Relaxed structures from a DFT study of interstitial H at the coherent twin boundary on (111) in SiC (F-43m)

They can include metastable forms and reference structures, such as a clean host or a free molecule. Learned potentials proposed many of the starting structures, and made any amorphous part.

A guest at one site (C168HSi168, charge +1), relaxed in r2SCAN:
337
Lattice="9.2414 -5.3355 0 0 10.671 0 0 0 35.2273" pbc="T T T"
C 4.627 -2.666 1.876
C 7.707 -2.665 1.877
C 0.006 0.002 1.876
C 3.087 0.002 1.876
C 6.167 0.003 1.876
C 1.547 2.67 1.876
C 4.627 2.67 1.876
C 7.708 2.67 1.876
C 0.006 5.338 1.876
C 3.087 5.338 1.876
C 6.168 5.338 1.876
C 1.547 8.006 1.877
Si 6.167 -3.554 2.497
Si 1.547 -0.887 2.496
Si 4.627 -0.887 2.496
Si 7.707 -0.886 2.497
Si 0.007 1.781 2.496
Si 3.087 1.781 2.496
Si 6.168 1.781 2.497
Si 1.547 4.449 2.496
Si 4.628 4.449 2.497
Si 7.708 4.449 2.497
Si 0.007 7.116 2.497
Si 3.087 7.116 2.497
C 6.168 -3.553 4.391
C 1.548 -0.886 4.392
C 4.628 -0.886 4.391
C 7.708 -0.885 4.391
C 0.008 1.782 4.392
C 3.089 1.782 4.391
C 6.17 1.782 4.391
C 1.548 4.45 4.391
C 7.709 4.45 4.391
C 4.63 4.45 4.391
C 0.008 7.117 4.391
C 3.088 7.116 4.391
Si 7.708 -4.443 5.009
Si 3.089 -1.778 5.008
Si 6.168 -1.775 5.012
Si 1.549 0.893 5.006
Si 4.631 0.893 5.007
Si 7.709 0.893 5.012
Si 0.006 3.562 5.008
Si 3.09 3.562 5.007
Si 6.169 3.561 5.011
Si 1.548 6.228 5.012
Si 4.629 6.228 5.012
Si 0.007 8.894 5.009
C 7.708 -4.442 6.905
C 3.09 -1.779 6.903
C 6.169 -1.775 6.907
C 1.551 0.894 6.909
C 4.634 0.894 6.901
C 7.71 0.894 6.907
C 0.005 3.564 6.903
C 3.092 3.564 6.901
C 6.17 3.561 6.906
C 1.548 6.228 6.907
C 4.63 6.229 6.907
C 0.008 8.894 6.905
Si 4.631 -2.666 7.534
Si 7.708 -2.663 7.531
Si 0.001 -0.001 7.513
Si 3.103 -0.004 7.506
Si 6.173 0.003 7.532
Si 1.549 2.687 7.506
Si 4.631 2.673 7.529
Si 7.709 2.671 7.533
Si 0.008 5.341 7.534
Si 3.09 5.343 7.532
Si 6.168 5.339 7.533
Si 1.549 8.005 7.532
C 4.627 -2.663 9.434
C 7.707 -2.662 9.431
C 0.016 0.008 9.425
C 3.112 -0.006 9.417
C 6.172 0.003 9.43
C 1.552 2.696 9.417
C 4.631 2.672 9.429
C 7.712 2.674 9.433
C 0.008 5.337 9.434
C 3.09 5.342 9.43
C 6.172 5.34 9.433
C 1.549 8.004 9.431
Si 1.597 0.921 9.857
Si 7.7 -4.432 10.056
Si 6.165 -1.773 10.059
Si 9.237 -1.771 10.061
Si 4.645 0.897 10.051
Si 7.71 0.892 10.058
Si 3.1 3.572 10.051
Si 6.171 3.562 10.058
Si 1.548 6.224 10.059
Si 4.629 6.229 10.058
Si 0.013 8.883 10.056
Si 3.086 8.883 10.061
H 0.749 0.434 11.29
C 6.16 -1.779 11.947
C 4.612 0.884 11.937
C 7.697 0.89 11.946
C 3.073 3.551 11.937
C 6.162 3.557 11.946
C 1.541 6.223 11.947
C 4.62 6.22 11.946
C 7.705 -4.442 11.952
C 9.24 -1.774 11.952
C 1.491 0.859 12
C 0.006 8.892 11.952
C 3.085 8.887 11.952
Si 9.187 -3.51 12.645
Si 4.624 -0.894 12.584
Si 7.693 -0.883 12.585
Si 3.101 1.789 12.561
Si 6.16 1.78 12.58
Si 9.238 1.77 12.583
Si 1.539 4.45 12.584
Si 4.622 4.443 12.58
Si 7.699 4.444 12.588
Si 3.082 7.102 12.585
Si 6.153 7.114 12.583
Si 1.555 9.71 12.644
C 3.059 1.765 14.44
C 9.227 -3.554 14.495
C 4.617 -0.893 14.465
C 7.695 -0.892 14.467
C 6.154 1.774 14.461
C 9.236 1.773 14.466
C 1.536 4.443 14.465
C 4.614 4.44 14.461
C 7.697 4.443 14.467
C 3.076 7.108 14.467
C 6.155 7.111 14.466
C 1.536 9.767 14.495
Si 7.683 -2.665 15.116
Si 3.08 -0.008 15.105
Si 6.156 -0.002 15.102
Si 9.236 -0.005 15.102
Si 1.534 2.67 15.105
Si 4.613 2.662 15.09
Si 7.695 2.662 15.1
Si 3.077 5.331 15.101
Si 6.154 5.331 15.1
Si 9.23 5.328 15.113
Si 1.535 7.985 15.116
Si 4.615 7.999 15.102
C 7.692 -2.67 16.989
C 3.076 -0.002 16.981
C 6.156 -0.003 16.981
C 9.237 -0.005 16.981
C 1.537 2.664 16.981
C 4.611 2.661 16.972
C 7.695 2.663 16.98
C 3.076 5.331 16.981
C 6.155 5.331 16.98
C 9.235 5.331 16.987
C 1.535 7.995 16.989
C 4.615 8 16.982
Si 6.153 -1.78 17.62
Si 9.236 -1.782 17.617
Si 1.536 0.886 17.617
Si 4.616 0.886 17.615
Si 7.696 0.885 17.616
Si 3.076 3.553 17.615
Si 6.154 3.552 17.611
Si 9.235 3.551 17.619
Si 1.536 6.217 17.62
Si 4.616 6.221 17.616
Si 7.694 6.221 17.619
Si 3.076 8.888 17.617
C 6.156 -1.781 19.498
C 9.238 -1.782 19.496
C 1.536 0.886 19.496
C 4.617 0.886 19.495
C 7.697 0.886 19.496
C 3.077 3.553 19.495
C 6.155 3.553 19.492
C 9.237 3.553 19.497
C 1.537 6.22 19.498
C 4.617 6.222 19.496
C 7.696 6.221 19.497
C 3.076 8.89 19.496
Si 9.237 -3.561 20.129
Si 4.616 -0.892 20.13
Si 7.697 -0.892 20.129
Si 3.077 1.775 20.129
Si 6.157 1.775 20.128
Si 9.238 1.774 20.13
Si 1.537 4.442 20.13
Si 4.617 4.443 20.128
Si 7.696 4.442 20.128
Si 3.077 7.111 20.129
Si 6.156 7.111 20.13
Si 1.536 9.778 20.129
C 9.239 -3.56 22.01
C 4.618 -0.891 22.011
C 7.699 -0.892 22.01
C 3.078 1.776 22.01
C 6.158 1.776 22.01
C 9.239 1.776 22.011
C 1.538 4.443 22.011
C 4.618 4.444 22.01
C 7.698 4.443 22.01
C 3.078 7.112 22.01
C 6.158 7.112 22.011
C 1.537 9.779 22.01
Si 7.699 -2.67 22.641
Si 3.078 -0.002 22.641
Si 6.159 -0.002 22.641
Si 9.239 -0.003 22.641
Si 1.538 2.665 22.641
Si 4.618 2.665 22.641
Si 7.699 2.665 22.641
Si 3.078 5.333 22.641
Si 6.158 5.333 22.641
Si 9.239 5.333 22.641
Si 1.538 8.001 22.641
Si 4.618 8.001 22.641
C 7.7 -2.67 24.524
C 3.079 -0.002 24.524
C 6.16 -0.002 24.523
C 9.24 -0.002 24.524
C 1.539 2.666 24.524
C 4.62 2.666 24.523
C 7.7 2.666 24.523
C 3.079 5.334 24.523
C 6.16 5.334 24.523
C 9.24 5.334 24.523
C 1.539 8.001 24.524
C 4.619 8.002 24.524
Si 6.16 -1.78 25.158
Si 1.539 0.887 25.158
Si 4.62 0.888 25.157
Si 7.7 0.888 25.158
Si -0.001 3.555 25.158
Si 3.08 3.555 25.157
Si 6.16 3.555 25.157
Si 9.24 3.555 25.157
Si 1.539 6.223 25.158
Si 4.62 6.223 25.158
Si 7.7 6.223 25.157
Si 3.079 8.891 25.158
C 7.702 -4.447 27.048
C 3.081 -1.779 27.048
C 6.161 -1.779 27.048
C 1.541 0.888 27.048
C 4.621 0.888 27.048
C 7.702 0.888 27.048
C 0 3.556 27.048
C 3.081 3.556 27.048
C 6.161 3.556 27.048
C 1.541 6.224 27.048
C 4.621 6.224 27.048
C 0 8.892 27.048
Si 4.621 -2.669 27.674
Si 7.702 -2.669 27.674
Si 0.001 -0.001 27.674
Si 3.081 -0.001 27.674
Si 6.162 -0.001 27.674
Si 1.541 2.667 27.674
Si 4.621 2.667 27.673
Si 7.702 2.667 27.673
Si 0.001 5.335 27.674
Si 3.081 5.335 27.674
Si 6.162 5.335 27.674
Si 1.541 8.002 27.674
C 4.623 -2.668 29.56
C 7.703 -2.668 29.56
C 0.002 0 29.56
C 3.082 0 29.56
C 6.163 0 29.56
C 1.542 2.668 29.56
C 4.623 2.668 29.56
C 7.703 2.668 29.56
C 0.002 5.335 29.56
C 3.082 5.335 29.56
C 6.163 5.335 29.56
C 1.542 8.003 29.56
Si 6.163 -3.557 30.186
Si 1.542 -0.889 30.186
Si 4.623 -0.889 30.186
Si 7.703 -0.889 30.186
Si 0.002 1.779 30.186
Si 3.083 1.779 30.186
Si 6.163 1.779 30.186
Si 1.542 4.446 30.186
Si 4.623 4.446 30.186
Si 7.703 4.446 30.186
Si 0.002 7.114 30.186
Si 3.083 7.114 30.186
C 6.164 -3.556 32.075
C 1.544 -0.888 32.075
C 4.624 -0.888 32.075
C 7.705 -0.888 32.075
C 0.003 1.779 32.075
C 3.084 1.779 32.074
C 6.164 1.779 32.075
C 1.544 4.447 32.075
C 4.624 4.447 32.075
C 7.705 4.447 32.075
C 0.003 7.115 32.075
C 3.084 7.115 32.075
Si 7.705 -4.445 32.698
Si 3.084 -1.778 32.698
Si 6.165 -1.778 32.698
Si 1.544 0.89 32.698
Si 4.624 0.89 32.698
Si 7.705 0.89 32.698
Si 0.004 3.558 32.698
Si 3.084 3.558 32.698
Si 6.165 3.558 32.698
Si 1.544 6.226 32.698
Si 4.624 6.226 32.698
Si 0.004 8.893 32.698
C 7.706 -4.445 34.589
C 3.085 -1.777 34.589
C 6.166 -1.777 34.589
C 1.545 0.891 34.589
C 4.626 0.891 34.589
C 7.706 0.891 34.589
C 0.005 3.559 34.589
C 3.085 3.559 34.589
C 6.166 3.559 34.589
C 1.545 6.226 34.589
C 4.626 6.226 34.589
C 0.005 8.894 34.589
Si 4.626 -2.666 35.211
Si 7.706 -2.666 35.211
Si 0.005 0.002 35.211
Si 3.086 0.002 35.211
Si 6.166 0.002 35.211
Si 1.545 2.67 35.211
Si 4.626 2.67 35.211
Si 7.706 2.67 35.211
Si 0.005 5.337 35.211
Si 3.086 5.337 35.211
Si 6.166 5.337 35.211
Si 1.545 8.005 35.211

A guest at one site (C168HSi168, charge +1), relaxed in r2SCAN:
337
Lattice="9.2414 -5.3355 0 0 10.671 0 0 0 35.2273" pbc="T T T"
C 4.623 -2.668 1.878
C 7.704 -2.668 1.878
C 0.003 0 1.878
C 3.083 0 1.878
C 6.163 0 1.878
C 1.543 2.668 1.878
C 4.623 2.668 1.878
C 7.704 2.668 1.878
C 0.003 5.336 1.878
C 3.083 5.336 1.878
C 6.163 5.336 1.878
C 1.543 8.003 1.878
Si 6.164 -3.557 2.502
Si 1.543 -0.889 2.502
Si 4.623 -0.889 2.502
Si 7.704 -0.889 2.502
Si 0.003 1.779 2.502
Si 3.083 1.779 2.502
Si 6.164 1.779 2.502
Si 1.543 4.446 2.502
Si 4.623 4.446 2.502
Si 7.704 4.446 2.502
Si 0.003 7.114 2.502
Si 3.083 7.114 2.502
C 6.165 -3.556 4.392
C 1.544 -0.888 4.392
C 4.625 -0.888 4.392
C 7.705 -0.888 4.392
C 0.004 1.779 4.392
C 3.084 1.779 4.392
C 6.165 1.779 4.392
C 1.544 4.447 4.392
C 4.625 4.447 4.392
C 7.705 4.447 4.392
C 0.004 7.115 4.392
C 3.084 7.115 4.392
Si 7.705 -4.445 5.014
Si 3.085 -1.777 5.014
Si 6.165 -1.778 5.014
Si 1.544 0.89 5.014
Si 4.625 0.89 5.014
Si 7.705 0.89 5.014
Si 0.004 3.558 5.014
Si 3.085 3.558 5.014
Si 6.165 3.558 5.014
Si 1.544 6.226 5.014
Si 4.625 6.226 5.014
Si 0.004 8.894 5.014
C 7.707 -4.444 6.906
C 3.086 -1.777 6.906
C 6.166 -1.777 6.906
C 1.545 0.891 6.906
C 4.626 0.891 6.906
C 7.707 0.891 6.906
C 0.005 3.559 6.906
C 3.086 3.559 6.906
C 6.166 3.559 6.906
C 1.546 6.227 6.906
C 4.626 6.227 6.906
C 0.006 8.894 6.906
Si 4.626 -2.665 7.531
Si 7.707 -2.666 7.532
Si 0.005 0.002 7.532
Si 3.086 0.002 7.531
Si 6.167 0.002 7.531
Si 1.545 2.67 7.531
Si 4.626 2.67 7.53
Si 7.707 2.67 7.531
Si 0.006 5.337 7.531
Si 3.086 5.338 7.531
Si 6.167 5.338 7.531
Si 1.546 8.005 7.532
C 4.627 -2.663 9.429
C 7.708 -2.665 9.43
C 0.006 0.002 9.431
C 3.087 0.002 9.43
C 6.168 0.002 9.429
C 1.546 2.67 9.43
C 4.627 2.67 9.429
C 7.709 2.67 9.43
C 0.008 5.337 9.429
C 3.087 5.339 9.429
C 6.168 5.339 9.43
C 1.547 8.006 9.43
Si 7.708 -4.443 10.049
Si 3.087 -1.776 10.049
Si 6.168 -1.776 10.048
Si 1.546 0.892 10.047
Si 4.628 0.891 10.044
Si 7.71 0.891 10.044
Si 0.006 3.56 10.049
Si 3.086 3.56 10.043
Si 6.169 3.56 10.043
Si 1.547 6.228 10.048
Si 4.628 6.23 10.044
Si 0.008 8.895 10.049
C 7.709 -4.442 11.944
C 3.088 -1.775 11.944
C 6.169 -1.775 11.943
C 1.546 0.892 11.943
C 4.629 0.891 11.94
C 7.714 0.89 11.939
C 0.008 3.56 11.944
C 3.088 3.562 11.94
C 6.17 3.561 11.939
C 1.549 6.228 11.943
C 4.629 6.234 11.939
C 0.009 8.896 11.944
Si 3.085 1.78 12.547
Si 6.178 1.777 12.54
Si 4.629 4.46 12.54
Si 6.171 -3.551 12.564
Si 1.549 -0.887 12.566
Si 4.629 -0.889 12.564
Si 7.709 -0.888 12.566
Si 0.007 1.783 12.566
Si 1.546 4.451 12.564
Si 7.712 4.451 12.563
Si 0.011 7.118 12.564
Si 3.087 7.118 12.566
C 6.189 1.774 14.447
C 4.632 4.471 14.447
C 6.17 -3.551 14.458
C 1.55 -0.884 14.462
C 4.629 -0.889 14.459
C 7.707 -0.885 14.462
C 0.011 1.783 14.462
C 3.099 1.788 14.456
C 1.546 4.452 14.459
C 7.711 4.451 14.458
C 0.011 7.117 14.458
C 3.088 7.115 14.462
Si 4.678 2.699 14.921
Si 4.628 -2.669 15.088
Si 7.708 -2.664 15.087
Si 0.01 0.005 15.088
Si 3.093 -0.01 15.085
Si 6.166 -0.009 15.089
Si 1.539 2.682 15.085
Si 7.724 2.675 15.08
Si 0.004 5.34 15.088
Si 3.076 5.342 15.089
Si 6.18 5.35 15.08
Si 1.548 8.006 15.087
H 3.798 2.193 16.353
C 7.7 -2.674 16.976
C 0.001 -0.001 16.976
C 3.087 -0.001 16.983
C 6.166 -0.007 16.982
C 9.24 -0.001 16.977
C 4.569 2.637 17.019
C 1.544 2.672 16.983
C 7.691 2.662 16.968
C 3.078 5.342 16.982
C 6.151 5.328 16.968
C 1.535 8.003 16.976
C 4.62 8.001 16.977
Si 6.162 -1.792 17.614
Si 9.232 -1.779 17.613
Si 1.537 0.886 17.619
Si 7.704 0.883 17.614
Si 6.182 3.568 17.595
Si 9.24 3.558 17.61
Si 1.53 6.231 17.615
Si 4.618 6.228 17.614
Si 7.702 6.221 17.61
Si 3.076 8.883 17.613
Si 4.637 0.813 17.674
Si 3.024 3.607 17.674
C 6.156 -1.785 19.497
C 9.234 -1.783 19.496
C 1.535 0.885 19.497
C 4.617 0.874 19.524
C 7.697 0.885 19.495
C 6.138 3.543 19.471
C 3.067 3.559 19.524
C 9.233 3.552 19.491
C 1.534 6.222 19.497
C 4.616 6.221 19.495
C 7.694 6.218 19.491
C 3.075 8.887 19.496
Si 9.234 -3.562 20.131
Si 4.615 -0.909 20.146
Si 7.695 -0.894 20.132
Si 3.069 1.771 20.142
Si 6.16 1.769 20.136
Si 9.236 1.776 20.132
Si 1.522 4.449 20.146
Si 4.613 4.448 20.135
Si 7.693 4.44 20.121
Si 3.074 7.109 20.132
Si 6.157 7.109 20.132
Si 1.534 9.776 20.131
C 9.235 -3.562 22.01
C 4.615 -0.898 22.019
C 7.695 -0.893 22.012
C 3.074 1.774 22.016
C 6.156 1.775 22.012
C 9.236 1.775 22.011
C 1.531 4.443 22.019
C 4.617 4.442 22.011
C 7.691 4.439 22.002
C 3.075 7.109 22.012
C 6.156 7.109 22.011
C 1.534 9.776 22.01
Si 7.695 -2.672 22.645
Si 3.074 -0.007 22.648
Si 6.156 -0.005 22.647
Si 9.233 -0.002 22.649
Si 1.532 2.663 22.648
Si 4.616 2.664 22.647
Si 7.696 2.664 22.645
Si 3.075 5.332 22.647
Si 6.156 5.331 22.645
Si 9.234 5.33 22.641
Si 1.535 7.998 22.645
Si 4.616 7.996 22.649
C 7.697 -2.671 24.525
C 3.075 -0.005 24.526
C 6.156 -0.003 24.525
C 9.236 -0.003 24.527
C 1.535 2.663 24.526
C 4.616 2.664 24.525
C 7.697 2.664 24.524
C 3.076 5.331 24.525
C 6.157 5.331 24.524
C 9.235 5.331 24.522
C 1.536 7.999 24.525
C 4.616 7.998 24.527
Si 6.157 -1.782 25.163
Si 9.236 -1.782 25.163
Si 1.535 0.885 25.162
Si 4.616 0.885 25.163
Si 7.696 0.886 25.164
Si 3.076 3.553 25.163
Si 6.157 3.553 25.163
Si 9.237 3.553 25.162
Si 1.536 6.221 25.163
Si 4.617 6.22 25.164
Si 7.697 6.221 25.162
Si 3.076 8.888 25.163
C 6.158 -1.782 27.05
C 9.238 -1.782 27.05
C 1.536 0.886 27.049
C 4.617 0.886 27.05
C 3.077 3.554 27.05
C 6.158 3.554 27.049
C 9.238 3.554 27.049
C 1.537 6.222 27.05
C 7.698 6.221 27.049
C 3.077 8.889 27.05
C 7.698 0.886 27.05
C 4.618 6.221 27.05
Si 7.698 -2.671 27.679
Si 3.077 -0.003 27.679
Si 6.158 -0.003 27.679
Si 9.238 -0.003 27.679
Si 1.537 2.664 27.679
Si 4.618 2.665 27.679
Si 7.698 2.665 27.679
Si 3.078 5.332 27.679
Si 6.158 5.332 27.679
Si 9.238 5.332 27.679
Si 1.537 8 27.679
Si 4.618 8 27.679
C 7.699 -2.67 29.562
C 3.079 -0.002 29.562
C 6.159 -0.002 29.562
C 9.24 -0.002 29.562
C 1.539 2.665 29.562
C 4.619 2.665 29.562
C 7.7 2.665 29.562
C 3.079 5.333 29.562
C 6.159 5.333 29.562
C 9.24 5.333 29.562
C 1.538 8.001 29.562
C 4.619 8.001 29.562
Si 9.24 -3.559 30.192
Si 4.619 -0.892 30.192
Si 7.7 -0.892 30.192
Si 3.079 1.776 30.192
Si 6.16 1.776 30.192
Si 9.24 1.776 30.192
Si 1.539 4.444 30.192
Si 4.619 4.444 30.192
Si 7.7 4.444 30.192
Si 3.079 7.112 30.192
Si 6.16 7.112 30.192
Si 1.539 9.779 30.192
C 4.62 -0.891 32.076
C 7.701 -0.891 32.076
C 0 1.777 32.076
C 3.08 1.777 32.076
C 6.161 1.777 32.076
C 1.54 4.445 32.076
C 4.62 4.445 32.076
C 7.701 4.445 32.076
C 0 7.112 32.076
C 3.08 7.112 32.076
C 6.161 7.112 32.076
C 1.54 9.78 32.076
Si 6.161 -1.78 32.704
Si 1.54 0.888 32.704
Si 4.621 0.888 32.704
Si 7.701 0.888 32.704
Si 0 3.555 32.704
Si 3.08 3.555 32.704
Si 6.161 3.556 32.704
Si 1.54 6.223 32.704
Si 4.621 6.223 32.704
Si 7.701 6.223 32.704
Si 0 8.891 32.704
Si 3.08 8.891 32.704
C 7.702 -4.447 34.591
C 3.082 -1.779 34.591
C 6.162 -1.779 34.591
C 1.541 0.888 34.591
C 4.622 0.888 34.591
C 7.702 0.888 34.591
C 0.001 3.556 34.591
C 3.082 3.556 34.591
C 6.162 3.556 34.591
C 1.541 6.224 34.591
C 4.622 6.224 34.591
C 0.001 8.892 34.591
Si 4.622 -2.668 35.216
Si 7.703 -2.668 35.216
Si 0.001 -0.001 35.217
Si 3.082 -0.001 35.216
Si 6.162 -0.001 35.217
Si 1.542 2.667 35.216
Si 4.622 2.667 35.217
Si 7.703 2.667 35.217
Si 0.001 5.335 35.216
Si 3.082 5.335 35.217
Si 6.162 5.335 35.217
Si 1.542 8.003 35.216
